Relaxed structures from a DFT study of gaseous Hf(NMe2)(OMe); name: (dimethylamido)(methoxo)hafnium

They can include metastable forms and fragments. An ion may have rearranged or come apart. Learned potentials proposed many of the starting structures.

The neutral form of Hf(NMe2)(OMe) (3 C, 9 H, 1 Hf, 1 N and 1 O atoms, singlet), relaxed in ωB97X-D3(BJ):
15
pbc="F F F"
Hf -0.887 -0.859 -0.564
C 0.439 1.624 0.951
N -0.686 0.879 0.43
C -1.968 1.529 0.674
H 0.366 1.758 2.047
H 1.379 1.091 0.737
H 0.508 2.63 0.494
H -2.801 0.926 0.258
H -2.025 2.524 0.194
H -2.17 1.649 1.755
C 1.613 -2.771 -1.403
O 0.389 -2.133 -1.159
H 1.749 -2.929 -2.485
H 1.636 -3.753 -0.901
H 2.456 -2.166 -1.028

The cation of Hf(NMe2)(OMe) (3 C, 9 H, 1 Hf, 1 N and 1 O atoms, charge +1, doublet), relaxed in ωB97X-D3(BJ):
15
pbc="F F F"
Hf -1.38 -0.894 -0.341
C 0.704 1.263 0.621
N -0.649 0.731 0.459
C -1.691 1.607 1.022
H 0.939 1.398 1.69
H 1.436 0.57 0.185
H 0.796 2.238 0.115
H -2.705 1.17 0.879
H -1.694 2.59 0.524
H -1.552 1.743 2.106
C 1.218 -2.515 -1.476
O 0.034 -1.872 -1.004
H 1.862 -2.752 -0.617
H 1.742 -1.838 -2.165
H 0.938 -3.439 -2

The anion of Hf(NMe2)(OMe) (3 C, 9 H, 1 Hf, 1 N and 1 O atoms, charge -1, doublet), relaxed in ωB97X-D3(BJ):
15
pbc="F F F"
Hf -0.708 -0.846 -0.559
C 0.357 1.744 1.031
N -0.718 0.971 0.477
C -2.008 1.581 0.693
H 0.263 1.879 2.133
H 1.323 1.243 0.842
H 0.421 2.766 0.59
H -2.807 0.951 0.253
H -2.091 2.586 0.22
H -2.249 1.703 1.773
C 1.67 -2.929 -1.496
O 0.503 -2.244 -1.226
H 1.821 -3.058 -2.588
H 1.659 -3.943 -1.044
H 2.565 -2.405 -1.101
